Relaxed structures: Fm-3m YP(100) on Pm-3m TmIn3(100)

5 cells of YP(100) on 4 of TmIn3(100), with [031] along [010]; the film is strained by +1.6% and +1.6% in the plane and −0.2% along its normal. The learned potential PET-MAD placed the film on the substrate, for up to three pairs of terminations. DFT then relaxed up to 6 Å on each side of the interface, with the rest of the substrate held and the rest of the film rigid, and the same atoms of each slab alone.

The interface (36 In, 25 P, 12 Tm and 25 Y atoms), relaxed in r2SCAN+rVV10:
98
Lattice="9.1086 0 0 0 9.1086 0 0 0 40.32" pbc="T T F"
In 0.006 2.274 7.262
In 4.56 2.274 7.262
In 2.28 4.551 7.262
In 6.834 4.551 7.262
In 0.006 6.828 7.262
In 4.56 6.828 7.262
In 2.28 9.106 7.262
In 6.834 9.106 7.262
In 2.277 2.278 9.61
In 6.832 2.278 9.61
In 2.277 6.832 9.61
In 6.832 6.832 9.61
Tm 0 4.553 9.75
Tm 4.555 4.553 9.75
Tm 0 9.107 9.75
Tm 4.555 9.107 9.75
In 2.277 0 12.015
In 6.831 0 12.015
In 0 2.277 12.015
In 4.554 2.277 12.015
In 2.277 4.554 12.015
In 6.831 4.554 12.015
In 0 6.831 12.015
In 4.554 6.831 12.015
Tm 4.57 0.012 14.292
In 2.274 2.288 14.296
In 6.838 2.28 14.304
Tm 4.58 4.557 14.324
Tm 9.084 4.555 14.32
In 2.281 6.825 14.293
In 6.826 6.832 14.306
Tm 9.095 9.101 14.291
In 2.279 0.006 16.506
In 2.276 4.559 16.541
In 6.834 0.003 16.599
In 9.05 2.248 16.58
In 4.562 2.316 16.584
In 9.107 6.8 16.58
In 4.613 6.871 16.58
In 6.833 4.558 16.736
In 2.338 2.202 18.67
In 2.217 6.919 18.675
Tm 4.545 0.037 18.841
Tm 0.158 4.358 18.837
Tm 4.396 4.763 18.825
Tm 0.017 9.083 18.84
In 6.691 2.324 19.036
In 6.978 6.8 19.028
P 2.281 4.585 21.337
P 7.883 2.891 21.489
P 5.785 6.292 21.489
P 4.136 0.833 21.557
P 0.422 8.342 21.56
Y 6.833 0.032 21.689
Y 1.441 1.887 21.704
Y 3.118 7.287 21.706
Y 5.065 3.541 21.781
Y 8.606 5.638 21.777
P 6.834 0.035 24.421
Y 4.104 0.913 24.448
P 1.387 1.871 24.438
Y 7.771 2.771 24.44
P 5.019 3.655 24.45
Y 2.28 4.588 24.436
P 8.651 5.524 24.449
Y 5.9 6.408 24.441
P 3.174 7.306 24.439
Y 0.457 8.264 24.449
Y 6.835 0.035 27.252
P 4.102 0.946 27.252
Y 1.37 1.857 27.252
P 7.746 2.767 27.252
Y 5.013 3.678 27.252
P 2.28 4.589 27.252
Y 8.656 5.5 27.252
P 5.924 6.411 27.252
Y 3.191 7.322 27.252
P 0.459 8.233 27.252
P 6.834 0.035 30.061
Y 4.104 0.945 30.09
P 1.369 1.857 30.061
Y 7.748 2.767 30.09
P 5.012 3.678 30.061
Y 2.283 4.589 30.09
P 8.656 5.5 30.061
Y 5.926 6.41 30.09
P 3.191 7.322 30.061
Y 0.461 8.232 30.09
Y 6.837 0.034 32.801
Y 1.371 1.856 32.801
Y 5.015 3.678 32.801
Y 8.658 5.499 32.801
Y 3.193 7.321 32.801
P 4.106 0.946 32.922
P 7.749 2.767 32.922
P 2.284 4.589 32.922
P 5.928 6.411 32.922
P 0.463 8.232 32.922

The strained slab of Fm-3m YP(100) alone (25 P and 25 Y atoms), relaxed in r2SCAN+rVV10:
50
Lattice="9.1086 0 0 0 9.1086 0 0 0 25.6" pbc="T T F"
P 4.106 0.952 7.125
P 7.75 2.774 7.125
P 2.285 4.596 7.125
P 5.928 6.417 7.125
P 0.463 8.239 7.125
Y 6.839 0.041 7.248
Y 1.374 1.863 7.248
Y 5.017 3.685 7.248
Y 8.661 5.507 7.248
Y 3.195 7.328 7.248
P 6.839 0.042 9.986
Y 4.106 0.952 9.968
P 1.374 1.863 9.986
Y 7.75 2.774 9.968
P 5.017 3.685 9.986
Y 2.284 4.596 9.968
P 8.66 5.507 9.986
Y 5.928 6.417 9.968
P 3.195 7.328 9.986
Y 0.463 8.239 9.968
Y 6.838 0.042 12.801
P 4.106 0.953 12.801
Y 1.373 1.864 12.801
P 7.749 2.774 12.801
Y 5.017 3.685 12.801
P 2.284 4.596 12.801
Y 8.66 5.507 12.801
P 5.927 6.418 12.801
Y 3.195 7.329 12.801
P 0.462 8.24 12.801
P 6.838 0.042 15.61
Y 4.108 0.952 15.639
P 1.372 1.864 15.61
Y 7.751 2.774 15.639
P 5.016 3.685 15.61
Y 2.286 4.596 15.639
P 8.659 5.507 15.61
Y 5.929 6.417 15.639
P 3.194 7.329 15.61
Y 0.464 8.239 15.639
Y 6.84 0.041 18.351
Y 1.375 1.863 18.351
Y 5.018 3.685 18.351
Y 8.662 5.506 18.351
Y 3.197 7.328 18.351
P 4.11 0.953 18.471
P 7.753 2.774 18.471
P 2.288 4.596 18.471
P 5.931 6.418 18.471
P 0.466 8.24 18.471

The interface (36 In, 25 P, 12 Tm and 25 Y atoms), relaxed in r2SCAN+rVV10:
98
Lattice="9.1086 0 0 0 9.1086 0 0 0 40.32" pbc="T T F"
In 2.273 2.277 7.231
In 6.828 2.277 7.231
In 2.273 6.831 7.231
In 6.828 6.831 7.231
Tm 4.549 0 7.373
Tm 9.104 0 7.373
Tm 4.549 4.555 7.373
Tm 9.104 4.555 7.373
In 2.272 0 9.611
In 6.826 0 9.611
In 4.55 2.279 9.609
In 9.104 2.279 9.609
In 2.272 4.554 9.611
In 6.826 4.554 9.611
In 4.55 6.833 9.609
In 9.104 6.833 9.609
Tm 0 0 11.947
Tm 4.554 0 11.947
In 2.277 2.277 11.947
In 6.831 2.277 11.947
Tm 0 4.554 11.947
Tm 4.554 4.554 11.947
In 2.277 6.831 11.947
In 6.831 6.831 11.947
In 0.004 2.25 14.165
In 6.807 4.538 14.165
In 2.293 4.556 14.165
In 9.095 6.845 14.165
In 4.55 2.246 14.26
In 4.551 6.85 14.258
In 2.298 9.102 14.26
In 6.802 9.102 14.259
Tm 9.1 4.539 16.327
In 2.26 2.267 16.474
In 6.824 2.272 16.478
Tm 4.544 4.54 16.489
In 2.27 6.811 16.471
In 6.829 6.821 16.476
Tm 9.1 9.1 16.489
Tm 4.542 9.095 16.793
In 9.014 2.371 18.708
In 2.169 4.45 18.696
In 6.927 4.632 18.685
In 0.087 6.719 18.674
In 2.119 0.076 19.028
In 4.638 2.389 19.03
In 4.445 6.666 19.023
In 6.952 8.992 19.025
P 1.761 0.786 21.631
P 5.367 2.675 21.633
P 3.649 6.289 21.621
P 7.256 8.177 21.623
P 9.058 4.479 21.706
Y 4.509 9.035 21.665
Y 8.135 1.792 21.763
Y 2.636 3.551 21.757
Y 6.371 5.405 21.76
Y 0.88 7.166 21.754
Y 1.78 0.816 24.505
P 8.141 1.743 24.499
Y 5.397 2.648 24.505
P 2.683 3.56 24.496
Y 9.059 4.477 24.513
P 6.325 5.396 24.497
Y 3.611 6.307 24.502
P 0.868 7.21 24.495
Y 7.23 8.138 24.503
P 4.505 9.031 24.468
P 1.772 0.834 27.313
Y 8.148 1.744 27.313
P 5.415 2.655 27.313
Y 2.683 3.566 27.313
P 9.059 4.477 27.313
Y 6.326 5.388 27.313
P 3.593 6.299 27.313
Y 0.861 7.21 27.313
P 7.237 8.12 27.313
Y 4.504 9.031 27.313
P 8.147 1.744 30.122
P 2.682 3.566 30.122
P 6.325 5.388 30.122
P 0.86 7.21 30.122
P 4.504 9.031 30.122
Y 1.774 0.833 30.152
Y 5.417 2.655 30.152
Y 9.061 4.476 30.152
Y 3.596 6.298 30.152
Y 7.239 8.12 30.152
Y 8.15 1.744 32.863
Y 2.684 3.566 32.863
Y 6.328 5.387 32.863
Y 0.863 7.209 32.863
Y 4.506 9.031 32.863
P 1.776 0.834 32.984
P 5.419 2.655 32.984
P 9.062 4.477 32.984
P 3.597 6.299 32.984
P 7.241 8.12 32.984
